Relaxed structures: P-31m Ta2N(10-10) on P42/mbc SeO2(100)

3 cells of Ta2N(10-10) on 2 of SeO2(100), with [0001] along [001]; the film is strained by +4.1% and +2.8% in the plane and −2.9% along its normal. The learned potential PET-MAD placed the film on the substrate, for up to three pairs of terminations. DFT then relaxed up to 6 Å on each side of the interface, with the rest of the substrate held and the rest of the film rigid, and the same atoms of each slab alone.

The interface (27 N, 80 O, 40 Se and 54 Ta atoms), relaxed in r2SCAN+rVV10:
201
Lattice="5.0592 0 0 0 16.4874 0 0 0 50.4" pbc="T T F"
O 5.044 2.524 7.678
O 5.044 10.768 7.678
Se 5.049 2.302 9.251
Se 5.049 10.546 9.251
O 1.252 0.961 9.437
O 1.252 9.204 9.437
O 3.795 0.953 9.451
O 3.795 9.197 9.451
O 2.537 3.682 9.61
O 2.537 11.926 9.61
Se 2.529 5.262 9.968
Se 2.529 13.506 9.968
Se 2.516 1.068 10.674
Se 2.516 9.311 10.674
O 2.512 7.723 11.134
O 2.512 15.967 11.134
O 1.21 5.241 11.177
O 3.812 5.259 11.222
O 1.21 13.484 11.177
O 3.812 13.502 11.222
Se 5.05 6.588 11.358
Se 5.05 14.831 11.358
O 5.055 1.466 12.021
O 5.055 9.709 12.021
O 0.01 6.756 12.968
O 0.01 14.999 12.968
Se 5.058 1.723 13.625
Se 5.058 9.966 13.625
O 1.27 3.013 13.686
O 3.791 3.016 13.688
O 1.27 11.256 13.686
O 3.791 11.26 13.688
O 2.53 0.502 13.974
O 2.53 8.746 13.974
Se 2.53 7.13 14.258
Se 2.53 15.373 14.258
Se 2.53 3.008 14.976
Se 2.53 11.251 14.976
O 2.53 4.624 15.261
O 2.53 12.868 15.261
O 1.265 7.114 15.548
O 3.794 7.114 15.548
O 1.265 15.357 15.548
O 3.794 15.357 15.548
Se 0 5.824 15.564
Se 0 14.068 15.564
O 0 2.704 16.176
O 0 10.948 16.176
O 0 5.539 17.181
O 0 13.783 17.181
O 1.265 1.13 17.808
O 3.794 1.13 17.808
Se 0 2.42 17.792
O 1.265 9.374 17.808
O 3.794 9.374 17.808
Se 0 10.664 17.792
O 2.53 3.619 18.096
O 2.53 11.863 18.096
Se 2.53 5.236 18.38
Se 2.53 13.48 18.38
Se 2.53 1.114 19.098
Se 2.53 9.358 19.098
O 2.53 7.741 19.382
O 2.53 15.985 19.382
O 1.265 5.252 19.67
O 3.794 5.252 19.67
Se 0 6.542 19.686
O 1.265 13.495 19.67
O 3.794 13.495 19.67
Se 0 14.786 19.686
O 0 1.417 20.297
O 0 9.661 20.297
O 0 6.826 21.303
O 0 15.07 21.303
Se 0 1.702 21.914
O 1.265 2.992 21.93
O 3.794 2.992 21.93
Se 0 9.946 21.914
O 1.265 11.236 21.93
O 3.794 11.236 21.93
O 2.53 0.502 22.218
O 2.53 8.746 22.218
Se 2.53 7.13 22.502
Se 2.53 15.373 22.502
Se 2.53 3.008 23.22
Se 2.53 11.251 23.22
O 2.518 4.604 23.525
O 2.536 12.854 23.491
Se 0.005 5.799 23.74
O 3.807 15.42 23.746
O 1.245 7.115 23.754
O 3.793 7.096 23.779
O 1.273 15.385 23.787
Se 5.053 14.102 23.864
O 0.007 10.92 24.711
O 0.795 2.226 25.17
O 5.054 5.44 25.318
O 4.996 13.885 25.467
O 2.931 11.512 26.124
O 2.289 8.723 26.226
Se 4.654 11.512 26.185
Se 2.588 6.192 26.409
O 2.705 4.432 26.547
O 0.681 0.206 26.764
Se 0.894 1.958 26.76
O 2.759 1.976 27.121
O 4.426 9.957 27.319
Se 2.636 9.845 27.365
Se 4.857 7.074 27.64
O 1.458 6.275 27.728
Se 3.252 3.455 28.021
Se 4.904 15.665 28.109
Se 1.601 14.187 28.365
O 2.861 8.464 28.802
O 4.378 6.002 28.935
O 3.781 12.673 29.395
O 4.113 2.023 29.864
O 1.801 0.766 30.229
O 0.481 8.169 30.221
O 1.594 11.682 30.261
Ta 4.958 0.469 30.52
Ta 2.421 8.352 30.588
Ta 4.777 11.785 30.68
Ta 4.723 6.367 30.84
Ta 2.513 13.587 30.781
N 3.681 15.363 30.806
Ta 2.531 2.672 30.938
N 3.646 10.057 30.902
N 3.606 4.487 30.98
Ta 2.327 16.33 32.118
N 0.973 1.943 32.206
Ta 4.972 9.08 32.181
Ta 2.248 10.896 32.2
Ta 2.305 5.446 32.273
N 1.126 7.226 32.333
N 1.044 12.831 32.298
Ta 4.912 14.542 32.289
Ta 4.926 3.771 32.37
Ta 4.868 0.931 33.628
Ta 2.369 8.2 33.745
N 3.622 10.021 33.709
Ta 4.855 11.853 33.736
N 3.617 15.553 33.709
Ta 2.334 2.684 33.765
N 3.583 4.573 33.779
Ta 4.906 6.391 33.827
Ta 2.351 13.692 33.77
N 3.629 1.775 35.234
Ta 4.88 9.14 35.235
Ta 2.35 10.931 35.239
Ta 4.864 14.646 35.24
Ta 2.332 16.44 35.207
Ta 4.849 3.632 35.29
Ta 2.35 5.452 35.268
N 3.599 7.298 35.272
N 3.613 12.778 35.26
Ta 4.912 0.871 36.726
Ta 2.305 2.713 36.727
N 1.083 4.539 36.724
Ta 4.912 6.367 36.726
Ta 2.305 8.209 36.727
N 1.083 10.035 36.724
Ta 4.912 11.863 36.726
Ta 2.305 13.705 36.727
N 1.083 15.531 36.724
N 3.613 1.794 38.188
Ta 4.87 3.631 38.191
Ta 2.355 5.448 38.187
N 3.613 7.29 38.188
Ta 4.87 9.127 38.191
Ta 2.355 10.944 38.187
N 3.613 12.786 38.188
Ta 4.87 14.622 38.191
Ta 2.355 16.44 38.187
Ta 4.876 0.894 39.695
Ta 2.346 2.693 39.692
N 3.612 4.54 39.692
Ta 4.876 6.39 39.695
Ta 2.346 8.189 39.692
N 3.612 10.036 39.692
Ta 4.876 11.886 39.695
Ta 2.346 13.684 39.692
N 3.612 15.531 39.692
Ta 4.944 3.593 41.174
Ta 2.278 5.479 41.17
Ta 4.944 9.089 41.174
Ta 2.278 10.974 41.17
Ta 4.944 14.585 41.174
Ta 2.278 16.47 41.17
N 1.083 1.788 41.282
N 1.083 7.283 41.282
N 1.083 12.779 41.282
Ta 4.627 0.797 42.472
Ta 2.601 2.78 42.466
Ta 4.627 6.293 42.472
Ta 2.601 8.276 42.466
Ta 4.627 11.789 42.472
Ta 2.601 13.772 42.466
N 3.609 4.541 42.606
N 3.609 10.036 42.606
N 3.609 15.532 42.606

The strained slab of P-31m Ta2N(10-10) alone (27 N and 54 Ta atoms), relaxed in r2SCAN+rVV10:
81
Lattice="5.0592 0 0 0 16.4874 0 0 0 25.6" pbc="T T F"
Ta 4.648 0.9 7.044
Ta 2.528 2.946 7.044
N 3.588 4.671 6.967
Ta 4.649 6.396 7.044
Ta 2.528 8.441 7.044
N 3.588 10.167 6.967
Ta 4.649 11.891 7.044
Ta 2.528 13.937 7.044
N 3.588 15.662 6.967
N 1.058 1.923 8.228
N 1.058 7.419 8.228
N 1.058 12.915 8.228
Ta 2.25 0.104 8.326
Ta 4.926 3.742 8.326
Ta 2.25 5.6 8.325
Ta 4.926 9.237 8.326
Ta 2.25 11.095 8.325
Ta 4.925 14.733 8.326
Ta 4.844 1.032 9.803
Ta 2.332 2.814 9.803
N 3.588 4.671 9.823
Ta 4.844 6.528 9.803
Ta 2.332 8.31 9.803
N 3.588 10.167 9.823
Ta 4.844 12.023 9.803
Ta 2.332 13.806 9.803
N 3.588 15.662 9.823
Ta 2.332 0.08 11.322
N 3.588 1.923 11.344
Ta 4.845 3.767 11.323
Ta 2.332 5.576 11.322
N 3.588 7.419 11.344
Ta 4.845 9.262 11.323
Ta 2.332 11.072 11.322
N 3.588 12.915 11.344
Ta 4.845 14.758 11.323
Ta 4.891 1.002 12.802
Ta 2.284 2.844 12.803
N 1.062 4.67 12.8
Ta 4.891 6.497 12.802
Ta 2.284 8.34 12.803
N 1.062 10.165 12.8
Ta 4.891 11.993 12.802
Ta 2.284 13.835 12.803
N 1.062 15.661 12.8
Ta 2.334 0.083 14.264
N 3.592 1.925 14.264
Ta 4.849 3.761 14.267
Ta 2.334 5.579 14.264
N 3.592 7.421 14.264
Ta 4.849 9.257 14.267
Ta 2.334 11.075 14.264
N 3.592 12.916 14.264
Ta 4.849 14.753 14.267
Ta 4.855 1.025 15.771
Ta 2.325 2.823 15.769
N 3.591 4.67 15.768
Ta 4.855 6.521 15.771
Ta 2.325 8.319 15.769
N 3.591 10.166 15.768
Ta 4.855 12.016 15.771
Ta 2.325 13.815 15.769
N 3.591 15.662 15.768
Ta 2.256 0.113 17.247
Ta 2.256 5.609 17.247
Ta 2.256 11.105 17.247
Ta 4.923 3.724 17.25
Ta 4.923 9.22 17.25
Ta 4.923 14.716 17.25
N 1.062 1.918 17.358
N 1.062 7.414 17.358
N 1.062 12.91 17.358
Ta 4.606 0.928 18.549
Ta 2.58 2.911 18.543
Ta 4.606 6.424 18.549
Ta 2.58 8.406 18.543
Ta 4.606 11.92 18.549
Ta 2.58 13.902 18.543
N 3.588 4.671 18.683
N 3.588 10.167 18.683
N 3.588 15.663 18.683
